Relaxed structures from a DFT study of Mo on S's site in free-standing monolayer 2H-WS2

They can include metastable forms and reference structures, such as a clean host or a free molecule. Learned potentials proposed many of the starting structures, and made any amorphous part.

A slab (MoS71W36, charge +1, net moment 1 μB), relaxed in HSE06:
108
Lattice="18.9535 0 0 -9.4768 16.4142 0 0 0 19" pbc="T T F"
S -0.002 1.825 7.727
S 3.217 1.809 7.816
S 1.569 4.632 7.821
S -7.856 15.46 7.816
S 7.829 15.475 7.821
S 6.321 1.844 7.938
S 15.804 1.845 7.902
S -1.593 4.541 7.902
S 4.748 4.568 7.918
S -0.017 7.325 7.914
S 3.162 7.309 7.926
S -1.594 10.037 7.946
S 1.572 10.042 7.938
S 4.735 10.033 7.945
S -6.334 12.754 7.938
S -3.164 12.761 7.944
S -0.01 12.772 7.946
S 3.145 12.768 7.938
S 6.307 12.757 7.926
S 9.475 12.754 7.918
S -4.708 15.485 7.902
S -1.577 15.51 7.945
S 1.567 15.511 7.946
S 4.704 15.502 7.914
S 9.477 1.836 7.96
S 12.638 1.839 7.951
S 7.901 4.565 7.959
S 11.056 4.565 7.968
S 14.209 4.563 7.952
S -3.171 7.286 7.951
S 6.32 7.299 7.951
S 9.477 7.295 7.966
S 12.631 7.293 7.968
S -4.749 10.025 7.96
S 7.895 10.027 7.951
S 11.053 10.024 7.959
W 0.006 0.012 9.272
W 1.572 2.724 9.272
W 3.152 0.004 9.401
W 15.79 0.015 9.432
W -1.478 2.677 9.427
W -0.016 5.468 9.432
W 6.306 0.01 9.487
W 9.47 0.008 9.511
W 12.633 0.007 9.497
W 4.702 2.745 9.465
W 7.888 2.742 9.515
W 11.061 2.74 9.521
W 14.241 2.739 9.498
W 15.805 5.447 9.498
W 3.146 5.46 9.455
W 6.309 5.472 9.505
W 9.474 5.474 9.526
W 12.639 5.469 9.525
W -1.587 8.206 9.497
W 1.572 8.207 9.483
W 4.731 8.207 9.502
W 7.893 8.209 9.517
W 11.053 8.208 9.526
W 14.214 8.201 9.521
W -3.169 10.944 9.511
W -0.009 10.946 9.502
W 3.153 10.946 9.5
W 6.314 10.949 9.502
W 12.626 10.947 9.515
W 9.471 10.95 9.505
W -4.753 13.684 9.487
W -1.59 13.685 9.504
W 1.572 13.684 9.502
W 4.735 13.685 9.483
W 7.901 13.695 9.455
W 11.03 13.705 9.465
S 1.517 4.474 10.95
S 7.939 15.599 10.95
S 3.02 1.792 11.006
S 6.273 1.833 11.045
S 15.891 1.808 11.012
S -1.518 4.484 11.012
S 4.702 4.555 11.036
S -0.002 7.27 11.027
S 3.139 7.27 11.037
S -6.349 12.801 11.045
S 6.329 12.797 11.037
S 9.462 12.8 11.036
S -4.773 15.522 11.016
S 4.759 15.517 11.027
S -7.939 15.638 11.006
S 9.471 1.827 11.074
S 12.662 1.824 11.063
S 14.237 4.547 11.069
S 7.881 4.562 11.076
S 11.058 4.558 11.084
S -3.146 7.273 11.063
S 6.303 7.295 11.067
S 9.469 7.3 11.083
S 12.638 7.294 11.084
S -4.744 10.034 11.074
S -1.584 10.028 11.062
S 1.573 10.025 11.053
S 4.731 10.035 11.059
S 7.89 10.043 11.067
S 11.046 10.044 11.075
S -3.177 12.778 11.059
S -0.008 12.771 11.061
S 3.161 12.775 11.053
S -1.598 15.512 11.059
S 1.58 15.508 11.062
Mo 0.485 1.544 11.273

A slab (MoS71W36, charge +1, net moment 1 μB), relaxed in HSE06:
108
Lattice="18.9535 0 0 -9.4768 16.4142 0 0 0 19" pbc="T T F"
S 0.006 1.821 7.726
S 3.224 1.804 7.818
S 1.577 4.628 7.822
S -7.847 15.455 7.818
S 7.837 15.47 7.822
S 6.328 1.839 7.939
S 15.812 1.84 7.901
S -1.585 4.537 7.901
S 4.756 4.563 7.919
S -3.163 7.281 7.95
S -0.009 7.321 7.914
S 3.17 7.304 7.926
S -1.586 10.033 7.946
S 1.58 10.038 7.938
S 4.743 10.028 7.945
S -6.326 12.75 7.939
S 9.483 12.75 7.919
S -3.157 12.757 7.945
S -0.002 12.768 7.946
S 3.153 12.763 7.938
S 6.315 12.753 7.926
S -4.7 15.48 7.903
S -1.57 15.505 7.945
S 1.574 15.507 7.946
S 4.712 15.497 7.914
S 9.484 1.831 7.96
S 12.646 1.835 7.95
S 7.909 4.561 7.959
S 11.063 4.56 7.967
S 14.217 4.558 7.951
S 6.328 7.295 7.952
S 9.485 7.29 7.966
S 12.639 7.288 7.967
S -4.741 10.02 7.96
S 7.903 10.023 7.952
S 11.061 10.02 7.959
W 0.014 0.009 9.273
W 1.578 2.719 9.273
W 3.161 -0.001 9.403
W 15.798 0.011 9.431
W -1.47 2.673 9.427
W -0.008 5.464 9.431
W 6.314 0.005 9.489
W 9.478 0.003 9.511
W 12.641 0.002 9.496
W 4.71 2.74 9.466
W 7.896 2.738 9.515
W 11.068 2.735 9.52
W 14.248 2.734 9.497
W -3.141 5.443 9.497
W 3.154 5.455 9.456
W 6.316 5.468 9.506
W 9.482 5.469 9.526
W 12.647 5.465 9.524
W -4.732 8.197 9.52
W -1.579 8.201 9.496
W 1.579 8.202 9.483
W 4.739 8.203 9.502
W 7.901 8.205 9.517
W 11.06 8.204 9.526
W -3.161 10.94 9.51
W -0.001 10.941 9.502
W 3.161 10.942 9.499
W 6.322 10.945 9.502
W 9.479 10.946 9.506
W 12.633 10.943 9.515
W -4.745 13.679 9.488
W -1.582 13.68 9.504
W 1.58 13.68 9.502
W 4.743 13.681 9.483
W 7.909 13.691 9.456
W 11.038 13.7 9.466
S 3.028 1.787 11.006
S 6.281 1.829 11.046
S 15.898 1.805 11.011
S -1.511 4.479 11.011
S 1.524 4.471 10.95
S 4.71 4.551 11.037
S 0.005 7.266 11.026
S 3.146 7.266 11.037
S -6.341 12.796 11.046
S 6.337 12.792 11.037
S 9.47 12.795 11.037
S -4.764 15.517 11.017
S 4.766 15.512 11.027
S -7.932 15.633 11.006
S 7.947 15.595 10.95
S 9.479 1.823 11.074
S 12.67 1.819 11.062
S 14.245 4.542 11.068
S 7.889 4.557 11.076
S 11.066 4.554 11.083
S -3.138 7.268 11.062
S 6.311 7.291 11.067
S 9.477 7.295 11.083
S 12.645 7.289 11.083
S -4.736 10.03 11.074
S -1.576 10.023 11.062
S 1.581 10.021 11.053
S 4.739 10.031 11.06
S 7.898 10.039 11.067
S 11.054 10.039 11.076
S -3.169 12.773 11.059
S 0 12.767 11.061
S 3.169 12.77 11.053
S -1.59 15.507 11.059
S 1.588 15.503 11.062
Mo 0.488 1.539 11.274

A slab (MoS71W36, net moment 2 μB), relaxed in HSE06:
108
Lattice="18.9535 0 0 -9.4768 16.4142 0 0 0 19" pbc="T T F"
S 0.004 1.821 7.708
S 3.199 1.808 7.804
S 15.77 1.81 7.811
S -1.58 4.587 7.81
S 1.59 4.591 7.809
S -7.865 15.476 7.804
S 7.876 15.478 7.81
S 6.33 1.828 7.884
S 9.483 1.826 7.901
S 12.635 1.827 7.886
S 4.749 4.561 7.881
S 7.905 4.56 7.906
S 11.059 4.559 7.906
S 14.213 4.56 7.88
S -3.162 7.294 7.885
S 0.006 7.321 7.861
S 3.173 7.292 7.889
S 6.326 7.293 7.908
S 9.482 7.292 7.913
S 12.637 7.293 7.905
S -4.737 10.025 7.9
S -1.577 10.033 7.89
S 1.589 10.033 7.892
S 4.749 10.025 7.904
S 7.903 10.024 7.908
S 11.06 10.024 7.906
S -6.315 12.753 7.883
S -3.149 12.756 7.887
S 0.007 12.763 7.892
S 3.162 12.757 7.892
S 6.328 12.755 7.889
S 9.481 12.756 7.881
S -4.705 15.483 7.855
S -1.565 15.499 7.888
S 1.579 15.499 7.89
S 4.719 15.485 7.862
W 0.01 0.042 9.299
W -1.535 2.71 9.307
W 1.548 2.707 9.298
W 15.8 -0.001 9.38
W 4.726 2.729 9.421
W 14.239 2.731 9.423
W -3.143 5.453 9.423
W 0.003 5.467 9.379
W 3.152 5.451 9.426
W -1.574 8.202 9.437
W 1.585 8.201 9.439
W 0.005 10.939 9.45
W -7.898 13.692 9.421
W -4.734 13.676 9.434
W -1.574 13.676 9.448
W 4.747 13.677 9.439
W 7.912 13.695 9.426
W -6.311 16.41 9.372
W -3.155 16.412 9.434
W 3.166 16.412 9.438
W 7.898 2.732 9.457
W 11.066 2.732 9.458
W 6.317 5.465 9.459
W 9.482 5.467 9.469
W 12.646 5.465 9.457
W -4.73 8.2 9.458
W 4.741 8.199 9.461
W 7.902 8.204 9.47
W 11.062 8.204 9.468
W -6.314 10.944 9.457
W -3.154 10.939 9.452
W 3.166 10.939 9.456
W 6.326 10.944 9.461
W 9.482 10.946 9.459
W 1.586 13.676 9.45
W 0.006 16.412 9.452
S 3.068 1.802 10.931
S 15.896 1.808 10.937
S -1.516 4.481 10.936
S 1.517 4.474 10.937
S -7.923 15.59 10.931
S 7.941 15.598 10.937
S 6.295 1.818 10.996
S 9.482 1.819 11.014
S 12.669 1.82 10.998
S 4.718 4.539 10.994
S 14.246 4.542 10.993
S 7.895 4.551 11.02
S 11.07 4.552 11.02
S -3.139 7.268 10.997
S 0.004 7.266 10.975
S 3.148 7.267 11
S 6.316 7.286 11.022
S 9.483 7.291 11.028
S 12.649 7.287 11.02
S -4.731 10.029 11.014
S -1.573 10.02 11.005
S 1.583 10.02 11.006
S 4.742 10.029 11.017
S 7.904 10.037 11.022
S 11.062 10.037 11.02
S -6.324 12.789 10.995
S -3.16 12.769 11.003
S 0.005 12.764 11.007
S 3.17 12.769 11.007
S 6.337 12.79 11
S 9.485 12.794 10.994
S -4.754 15.511 10.97
S -1.582 15.502 11.003
S 1.592 15.502 11.005
S 4.766 15.513 10.976
Mo 0.034 1.808 11.292

A slab (MoS71W36, charge +2), relaxed in rev-vdW-DF2:
108
Lattice="19.0394 0 0 -9.5197 16.4886 0 0 0 19" pbc="T T F"
S 0.011 1.825 7.782
S 1.579 4.681 7.85
S 3.239 1.795 7.886
S -7.87 15.534 7.886
S 7.842 15.529 7.85
S 6.359 1.845 7.997
S 9.528 1.84 8.014
S 12.703 1.845 8.003
S 15.89 1.853 7.962
S -1.593 4.549 7.962
S 4.783 4.586 7.956
S 7.95 4.58 8.003
S 11.118 4.579 8.016
S 14.284 4.577 8.005
S -3.18 7.313 8.003
S 3.183 7.348 7.968
S 6.358 7.331 7.989
S 9.532 7.321 8.007
S 12.699 7.319 8.016
S -0.016 7.363 7.963
S -4.763 10.065 8.014
S -1.601 10.084 8.001
S 1.579 10.09 7.985
S 4.759 10.077 7.984
S 7.937 10.065 7.989
S 11.115 10.062 8.003
S -6.352 12.807 7.997
S -3.181 12.822 8.01
S -0.013 12.832 8.002
S 3.157 12.824 7.985
S 6.335 12.806 7.968
S 9.526 12.802 7.957
S -4.735 15.558 7.988
S -1.589 15.58 8.01
S 1.572 15.581 8.001
S 4.721 15.569 7.964
W 1.607 2.79 9.324
W 9.493 16.451 9.325
W 3.173 0 9.521
W 15.863 0.007 9.498
W -1.468 2.68 9.512
W 4.737 2.765 9.534
W -0.009 5.496 9.498
W 3.173 5.486 9.511
W 1.585 8.246 9.546
W 4.758 13.741 9.546
W 7.942 13.746 9.511
W 11.08 13.752 9.535
W 6.336 0.01 9.578
W 9.516 0.008 9.587
W 12.693 0.005 9.567
W 11.119 2.749 9.591
W 14.313 2.744 9.57
W 7.935 2.754 9.585
W -3.153 5.469 9.57
W 6.349 5.498 9.563
W 9.527 5.495 9.589
W 12.705 5.489 9.594
W -1.592 8.242 9.567
W 4.763 8.244 9.559
W 7.939 8.241 9.574
W 11.111 8.238 9.589
W 14.285 8.232 9.591
W -3.182 10.991 9.587
W -0.006 10.995 9.573
W 3.172 10.993 9.562
W 6.348 10.99 9.559
W 9.519 10.99 9.563
W 12.689 10.988 9.585
W -4.774 13.744 9.578
W -1.596 13.746 9.585
W 1.581 13.744 9.573
S 1.538 4.517 11.035
S 7.964 15.645 11.035
S 3.091 1.82 11.128
S 15.97 1.807 11.103
S 6.313 1.853 11.141
S -1.513 4.502 11.103
S 4.738 4.589 11.117
S 0.006 7.306 11.11
S 3.164 7.304 11.113
S 6.342 7.328 11.142
S 1.588 10.069 11.137
S 4.76 10.076 11.137
S 7.931 10.08 11.142
S -6.381 12.843 11.141
S 3.181 12.827 11.137
S 6.363 12.844 11.113
S 9.501 12.839 11.117
S -4.779 15.584 11.139
S 4.782 15.578 11.111
S -7.964 15.651 11.13
Mo 0.629 1.471 11.218
S 9.523 1.837 11.165
S 12.726 1.828 11.153
S 7.926 4.587 11.157
S 11.115 4.578 11.17
S 14.31 4.562 11.157
S -3.154 7.301 11.153
S 9.519 7.329 11.163
S 12.699 7.321 11.17
S -4.763 10.071 11.165
S -1.587 10.07 11.153
S 11.097 10.079 11.157
S -3.187 12.829 11.159
S -0.002 12.825 11.153
S -1.598 15.582 11.159
S 1.592 15.576 11.152

A slab (MoS71W36, charge +1, net moment 1 μB), relaxed in rev-vdW-DF2:
108
Lattice="19.0394 0 0 -9.5197 16.4886 0 0 0 19" pbc="T T F"
S 0.001 1.83 7.726
S 3.24 1.81 7.817
S 1.58 4.655 7.825
S -7.881 15.526 7.818
S 7.865 15.541 7.828
S 6.359 1.848 7.941
S 15.877 1.849 7.907
S -1.596 4.561 7.906
S 4.775 4.586 7.92
S 3.182 7.341 7.932
S -0.012 7.357 7.921
S 1.585 10.085 7.946
S -6.355 12.806 7.943
S 3.165 12.822 7.947
S 6.341 12.812 7.935
S 9.522 12.809 7.924
S -4.718 15.548 7.904
S 4.729 15.568 7.923
S 9.527 1.841 7.966
S 12.699 1.843 7.956
S 7.943 4.584 7.963
S 11.111 4.583 7.973
S 14.278 4.581 7.957
S -3.18 7.317 7.956
S 6.354 7.33 7.957
S 9.526 7.326 7.972
S 12.693 7.323 7.974
S -4.765 10.067 7.967
S -1.595 10.08 7.954
S 4.762 10.076 7.953
S 7.936 10.07 7.959
S 11.108 10.067 7.965
S -3.172 12.814 7.951
S -0.003 12.826 7.954
S -1.576 15.576 7.95
S 1.58 15.578 7.954
W 0.012 0.01 9.29
W 1.585 2.733 9.287
W -1.482 2.687 9.449
W -6.341 16.486 9.418
W 6.343 0.006 9.508
W 9.519 0.005 9.534
W 12.695 0.004 9.522
W 15.864 0.014 9.456
W 11.116 2.749 9.544
W 14.309 2.747 9.52
W 4.731 2.752 9.482
W 7.931 2.752 9.536
W -3.158 5.471 9.519
W -0.012 5.49 9.454
W 3.164 5.48 9.475
W 6.343 5.494 9.527
W 9.522 5.496 9.548
W 12.701 5.492 9.547
W -4.756 8.235 9.545
W -1.589 8.24 9.521
W 1.584 8.241 9.507
W 4.758 8.241 9.526
W 7.935 8.243 9.541
W 11.108 8.243 9.55
W -3.178 10.99 9.535
W -0.003 10.992 9.527
W 3.173 10.992 9.526
W 6.349 10.996 9.528
W 9.52 10.997 9.529
W 12.688 10.993 9.539
W -4.768 13.741 9.509
W -1.591 13.743 9.527
W 1.585 13.743 9.528
W 4.761 13.744 9.51
W 7.942 13.757 9.479
W 11.088 13.765 9.485
S 3.045 1.795 11.04
S 1.528 4.489 10.987
S -7.964 15.704 11.041
S 7.981 15.671 10.99
S 6.307 1.839 11.083
S 9.519 1.833 11.114
S 12.724 1.83 11.104
S 15.969 1.818 11.052
S -1.521 4.499 11.051
S 4.728 4.57 11.073
S 7.922 4.579 11.115
S 11.113 4.577 11.124
S 14.307 4.565 11.108
S -3.155 7.302 11.104
S 0.003 7.299 11.067
S 3.158 7.296 11.077
S 6.338 7.324 11.107
S 9.518 7.329 11.124
S 12.7 7.324 11.125
S -4.761 10.077 11.115
S -1.586 10.069 11.104
S 1.586 10.066 11.096
S 4.759 10.076 11.102
S 7.932 10.086 11.109
S 11.102 10.086 11.117
S -3.186 12.833 11.1
S -0.003 12.826 11.103
S 3.181 12.829 11.097
S -6.372 12.856 11.085
S 6.366 12.853 11.08
S 9.514 12.858 11.076
S -4.786 15.589 11.054
S -1.6 15.58 11.099
S 1.592 15.575 11.104
S 4.785 15.585 11.069
Mo 0.483 1.555 11.274

A slab (MoS71W36, net moment 2 μB), relaxed in rev-vdW-DF2:
108
Lattice="19.0394 0 0 -9.5197 16.4886 0 0 0 19" pbc="T T F"
S 0 1.834 7.708
S 3.207 1.821 7.817
S 15.832 1.821 7.818
S -1.592 4.615 7.823
S 1.592 4.615 7.822
S -7.903 15.547 7.814
S 7.902 15.547 7.815
S 6.355 1.838 7.895
S 9.52 1.836 7.912
S 12.685 1.838 7.896
S 4.766 4.586 7.892
S 7.936 4.584 7.919
S 11.104 4.584 7.92
S 14.274 4.585 7.893
S -3.182 7.331 7.905
S 3.182 7.331 7.904
S 6.35 7.33 7.924
S 9.52 7.329 7.93
S 12.69 7.33 7.924
S 0 7.36 7.877
S -4.764 10.072 7.92
S -1.59 10.081 7.909
S 1.591 10.081 7.909
S 4.764 10.072 7.921
S 7.934 10.072 7.924
S 11.105 10.072 7.924
S -6.349 12.812 7.9
S -3.169 12.815 7.904
S 0 12.821 7.908
S 3.169 12.815 7.905
S 6.349 12.812 7.901
S 9.52 12.815 7.893
S -4.73 15.553 7.866
S -1.578 15.57 7.901
S 1.579 15.57 7.901
S 4.73 15.553 7.867
W 0 0.048 9.319
W -1.544 2.72 9.329
W 1.544 2.72 9.328
W 3.179 -0.001 9.4
W 15.861 -0.001 9.401
W 4.742 2.744 9.448
W 14.297 2.743 9.449
W 0 5.498 9.41
W 6.346 0 9.463
W 9.52 0 9.482
W 12.694 0 9.464
W 7.929 2.747 9.487
W 11.111 2.747 9.487
W -3.159 5.479 9.455
W 3.16 5.48 9.455
W 6.341 5.492 9.49
W 9.52 5.495 9.501
W 12.699 5.492 9.49
W -4.757 8.239 9.495
W -1.586 8.241 9.474
W 1.587 8.241 9.474
W 4.757 8.239 9.495
W 7.933 8.244 9.504
W 11.107 8.244 9.504
W -6.348 10.996 9.493
W -3.174 10.991 9.489
W 0 10.991 9.485
W 3.174 10.991 9.49
W 6.349 10.996 9.494
W 9.52 11 9.491
W -4.761 13.741 9.466
W -1.587 13.74 9.481
W 1.587 13.74 9.481
W 4.761 13.741 9.467
W -7.939 13.76 9.451
W 7.939 13.76 9.451
S 3.074 1.814 10.976
S 6.317 1.829 11.042
S 12.722 1.829 11.043
S 15.966 1.814 10.978
S -1.52 4.495 10.983
S 1.521 4.495 10.982
S 4.733 4.561 11.04
S 14.307 4.561 11.041
S 0 7.301 11.028
S -6.36 12.854 11.046
S 6.361 12.854 11.047
S 9.52 12.859 11.04
S -4.781 15.586 11.018
S 4.781 15.586 11.019
S -7.969 15.676 10.975
S 7.969 15.675 10.976
S 9.52 1.829 11.06
S 7.925 4.573 11.068
S 11.115 4.573 11.068
S -3.157 7.3 11.05
S 3.157 7.3 11.05
S 6.339 7.32 11.072
S 9.52 7.326 11.079
S 12.701 7.321 11.072
S -4.759 10.077 11.068
S -1.585 10.068 11.059
S 1.585 10.068 11.059
S 4.759 10.077 11.068
S 7.934 10.086 11.072
S 11.106 10.086 11.072
S -3.18 12.831 11.054
S 0 12.826 11.058
S 3.18 12.831 11.055
S -1.595 15.576 11.051
S 1.594 15.576 11.052
Mo 0.001 1.806 11.292

A slab (MoS71W36, charge -1, net moment 3 μB), relaxed in rev-vdW-DF2:
108
Lattice="19.0394 0 0 -9.5197 16.4886 0 0 0 19" pbc="T T F"
S 0 1.832 7.692
S 3.204 1.819 7.759
S 6.355 1.833 7.834
S 12.684 1.834 7.834
S 15.836 1.819 7.76
S -1.591 4.613 7.76
S 1.59 4.614 7.76
S 4.765 4.584 7.827
S 14.274 4.583 7.827
S -3.179 7.335 7.834
S 3.179 7.335 7.834
S 0 7.357 7.812
S -1.588 10.084 7.843
S 1.588 10.084 7.843
S -6.343 12.816 7.834
S -3.167 12.82 7.843
S 0 12.825 7.847
S 3.168 12.82 7.843
S 6.343 12.816 7.834
S 9.52 12.818 7.826
S -7.906 15.553 7.759
S -4.735 15.558 7.812
S -1.579 15.57 7.843
S 1.58 15.57 7.843
S 4.735 15.558 7.812
S 7.906 15.552 7.759
S 9.52 1.833 7.852
S 7.935 4.581 7.854
S 11.104 4.581 7.854
S 6.348 7.33 7.854
S 9.52 7.328 7.86
S 12.692 7.33 7.854
S -4.761 10.076 7.852
S 4.761 10.076 7.852
S 7.932 10.074 7.854
S 11.107 10.074 7.854
W 0 0.03 9.283
W 3.173 0.001 9.349
W 15.867 0 9.35
W -1.56 2.733 9.285
W 1.561 2.733 9.284
W -0.001 5.495 9.35
W 6.345 -0.001 9.406
W 9.52 -0.001 9.423
W 12.694 -0.001 9.406
W 4.745 2.743 9.385
W 7.929 2.745 9.424
W 11.111 2.745 9.424
W 14.295 2.742 9.385
W -3.161 5.486 9.385
W 3.161 5.486 9.385
W 6.34 5.493 9.42
W 9.52 5.494 9.432
W 12.699 5.493 9.42
W -4.755 8.242 9.424
W -1.585 8.244 9.406
W 1.585 8.244 9.406
W 4.755 8.242 9.424
W 7.931 8.245 9.432
W 11.108 8.245 9.432
W -6.346 10.998 9.424
W -3.172 10.993 9.423
W 0 10.993 9.421
W 3.172 10.993 9.423
W 6.346 10.997 9.424
W 9.52 10.999 9.42
W -4.76 13.742 9.406
W -1.586 13.74 9.421
W 1.587 13.74 9.421
W 4.76 13.742 9.406
W -7.936 13.757 9.385
W 7.936 13.757 9.385
S 3.07 1.824 10.921
S 15.97 1.824 10.921
S -1.528 4.495 10.921
S 1.528 4.494 10.921
S -7.978 15.667 10.92
S 7.978 15.666 10.92
S 6.317 1.831 10.981
S 9.52 1.83 10.999
S 12.723 1.831 10.981
S 4.732 4.564 10.973
S 7.924 4.576 11.001
S 11.116 4.576 11.001
S 14.307 4.564 10.973
S -3.157 7.303 10.981
S 0 7.301 10.962
S 3.157 7.303 10.981
S 6.338 7.323 11.001
S 9.52 7.328 11.007
S 12.701 7.323 11.001
S -4.758 10.077 10.999
S -1.585 10.068 10.993
S 1.585 10.068 10.993
S 4.758 10.077 10.999
S 7.934 10.087 11.001
S 11.106 10.087 11.001
S -3.18 12.83 10.993
S 0 12.824 10.997
S 3.18 12.83 10.993
S -6.36 12.851 10.981
S 6.36 12.851 10.981
S 9.52 12.856 10.973
S -4.784 15.586 10.962
S -1.594 15.575 10.993
S 1.594 15.575 10.993
S 4.784 15.586 10.962
Mo 0.001 1.83 11.308
